Relaxed structures from a DFT study of these cases:
- Os (P63/mmc)
- pseudomorphic Os on Rh(100)

They can include metastable forms and reference structures, such as a clean host or a free molecule. Learned potentials proposed many of the starting structures, and made any amorphous part.

Whole layers (OsRh9), relaxed in r2SCAN+rVV10 with the first 2 atoms held:
10
Lattice="2.6787 0 0 0 2.6787 0 0 0 37.2" pbc="T T F"
Rh 0 0 2
Rh 1.339 1.339 3.894
Rh 0 0 5.781
Rh 1.339 1.339 7.69
Rh 0 0 9.582
Rh 1.339 1.339 11.475
Rh 0 0 13.373
Rh 1.339 1.339 15.243
Rh 0 0 17.239
Os 1.339 1.339 19.022

Whole layers (OsRh9), relaxed in PBEsol with the first 2 atoms held:
10
Lattice="2.673 0 0 0 2.673 0 0 0 37.1215" pbc="T T F"
Rh 0 0 1.996
Rh 1.337 1.337 3.886
Rh 0 0 5.767
Rh 1.337 1.337 7.669
Rh 0 0 9.556
Rh 1.337 1.337 11.444
Rh 0 0 13.337
Rh 1.337 1.337 15.204
Rh 0 0 17.19
Os 1.337 1.337 18.973

Whole layers (OsRh9), relaxed in rev-vdW-DF2 with the first 2 atoms held:
10
Lattice="2.6953 0 0 0 2.6953 0 0 0 37.4306" pbc="T T F"
Rh 0 0 2.012
Rh 1.348 1.348 3.918
Rh 0 0 5.814
Rh 1.348 1.348 7.732
Rh 0 0 9.635
Rh 1.348 1.348 11.539
Rh 0 0 13.446
Rh 1.348 1.348 15.329
Rh 0 0 17.33
Os 1.348 1.348 19.125

Whole layers (OsRh9), relaxed in RPBE with the first 2 atoms held:
10
Lattice="2.725 0 0 0 2.725 0 0 0 37.8443" pbc="T T F"
Rh 0 0 2.035
Rh 1.363 1.363 3.961
Rh 0 0 5.877
Rh 1.363 1.363 7.817
Rh 0 0 9.741
Rh 1.363 1.363 11.666
Rh 0 0 13.596
Rh 1.363 1.363 15.495
Rh 0 0 17.532
Os 1.363 1.363 19.326

Whole layers (Os2Rh9), relaxed in r2SCAN+rVV10 with the first 2 atoms held:
11
Lattice="2.6787 0 0 0 2.6787 0 0 0 37.2" pbc="T T F"
Rh 0 0 2
Rh 1.339 1.339 3.894
Rh 0 0 5.78
Rh 1.339 1.339 7.687
Rh 0 0 9.578
Rh 1.339 1.339 11.47
Rh 0 0 13.37
Rh 1.339 1.339 15.255
Rh 0 0 17.178
Os 1.34 1.34 19.119
Os 0 0 20.894

Whole layers (Os2Rh9), relaxed in PBEsol with the first 2 atoms held:
11
Lattice="2.673 0 0 0 2.673 0 0 0 37.1215" pbc="T T F"
Rh 0 0 1.996
Rh 1.337 1.337 3.886
Rh 0 0 5.767
Rh 1.337 1.337 7.667
Rh 0 0 9.554
Rh 1.337 1.337 11.442
Rh 0 0 13.337
Rh 1.337 1.337 15.217
Rh 0 0 17.136
Os 1.337 1.337 19.07
Os 0 0 20.851

Whole layers (Os2Rh9), relaxed in rev-vdW-DF2 with the first 2 atoms held:
11
Lattice="2.6953 0 0 0 2.6953 0 0 0 37.4306" pbc="T T F"
Rh 0 0 2.012
Rh 1.348 1.348 3.918
Rh 0 0 5.815
Rh 1.348 1.348 7.732
Rh 0 0 9.636
Rh 1.348 1.348 11.54
Rh 0 0 13.451
Rh 1.348 1.348 15.348
Rh 0 0 17.284
Os 1.348 1.348 19.232
Os 0 0 21.019

Whole layers (Os2Rh9), relaxed in RPBE with the first 2 atoms held:
11
Lattice="2.725 0 0 0 2.725 0 0 0 37.8443" pbc="T T F"
Rh 0 0 2.035
Rh 1.363 1.363 3.961
Rh 0 0 5.878
Rh 1.363 1.363 7.817
Rh 0 0 9.741
Rh 1.363 1.363 11.666
Rh 0.001 0.001 13.598
Rh 1.363 1.363 15.515
Rh 0.001 0.001 17.473
Os 1.363 1.363 19.441
Os 0.001 0.001 21.216

Whole layers (Os3Rh9), relaxed in r2SCAN+rVV10 with the first 2 atoms held:
12
Lattice="2.6787 0 0 0 2.6787 0 0 0 37.2" pbc="T T F"
Rh 0 0 2
Rh 1.339 1.339 3.894
Rh 0 0 5.779
Rh 1.339 1.339 7.685
Rh 0 0 9.575
Rh 1.339 1.339 11.468
Rh 2.678 2.678 13.365
Rh 1.339 1.339 15.245
Rh 2.678 2.678 17.206
Os 1.339 1.339 19.069
Os 2.678 2.678 21.033
Os 1.338 1.338 22.85

Whole layers (Os3Rh9), relaxed in PBEsol with the first 2 atoms held:
12
Lattice="2.673 0 0 0 2.673 0 0 0 37.1215" pbc="T T F"
Rh 0 0 1.996
Rh 1.337 1.337 3.886
Rh 2.672 2.672 5.768
Rh 1.334 1.334 7.671
Rh 2.67 2.67 9.559
Rh 1.333 1.333 11.449
Rh 2.669 2.669 13.342
Rh 1.333 1.333 15.217
Rh 2.67 2.67 17.171
Os 1.333 1.333 19.035
Os 2.67 2.67 20.995
Os 1.334 1.334 22.816

Whole layers (Os3Rh9), relaxed in rev-vdW-DF2 with the first 2 atoms held:
12
Lattice="2.6953 0 0 0 2.6953 0 0 0 37.4306" pbc="T T F"
Rh 0 0 2.012
Rh 1.348 1.348 3.918
Rh 0 0 5.814
Rh 1.348 1.348 7.731
Rh 0 0 9.632
Rh 1.348 1.348 11.538
Rh 0 0 13.445
Rh 1.348 1.348 15.337
Rh 0.001 0.001 17.307
Os 1.349 1.349 19.183
Os 0.001 0.001 21.153
Os 1.349 1.349 22.983

Whole layers (Os3Rh9), relaxed in RPBE with the first 2 atoms held:
12
Lattice="2.725 0 0 0 2.725 0 0 0 37.8443" pbc="T T F"
Rh 0 0 2.035
Rh 1.363 1.363 3.961
Rh 0 0 5.877
Rh 1.362 1.362 7.816
Rh 2.725 2.725 9.738
Rh 1.362 1.362 11.665
Rh 2.724 2.724 13.594
Rh 1.361 1.361 15.504
Rh 2.724 2.724 17.505
Os 1.361 1.361 19.384
Os 2.724 2.724 21.368
Os 1.361 1.361 23.189

Whole layers (OsRh9), relaxed in r2SCAN+rVV10 with the first 2 atoms held:
10
Lattice="2.6787 0 0 0 2.6787 0 0 0 37.2" pbc="T T F"
Rh 0 0 2
Rh 1.339 1.339 3.894
Rh 0 0 5.779
Rh 1.339 1.339 7.687
Rh 0 0 9.581
Rh 1.339 1.339 11.473
Rh 0 0 13.345
Rh 1.339 1.339 15.311
Os 0 0 17.189
Rh 1.339 1.339 18.973

Whole layers (OsRh9), relaxed in PBEsol with the first 2 atoms held:
10
Lattice="2.673 0 0 0 2.673 0 0 0 37.1215" pbc="T T F"
Rh 0 0 1.996
Rh 1.337 1.337 3.886
Rh 0 0 5.766
Rh 1.337 1.337 7.667
Rh 0 0 9.558
Rh 1.337 1.337 11.444
Rh 0 0 13.312
Rh 1.337 1.337 15.271
Os 0 0 17.149
Rh 1.337 1.337 18.928

Whole layers (OsRh9), relaxed in rev-vdW-DF2 with the first 2 atoms held:
10
Lattice="2.6953 0 0 0 2.6953 0 0 0 37.4306" pbc="T T F"
Rh 0 0 2.012
Rh 1.348 1.348 3.918
Rh 0 0 5.814
Rh 1.348 1.348 7.731
Rh 0 0 9.637
Rh 1.348 1.348 11.54
Rh 0 0 13.424
Rh 1.348 1.348 15.399
Os 0 0 17.287
Rh 1.348 1.348 19.08

Whole layers (OsRh9), relaxed in RPBE with the first 2 atoms held:
10
Lattice="2.725 0 0 0 2.725 0 0 0 37.8443" pbc="T T F"
Rh 0 0 2.035
Rh 1.363 1.363 3.961
Rh 0 0 5.876
Rh 1.363 1.363 7.817
Rh 0 0 9.744
Rh 1.363 1.363 11.668
Rh 0 0 13.571
Rh 1.363 1.363 15.577
Os 0 0 17.473
Rh 1.363 1.363 19.273
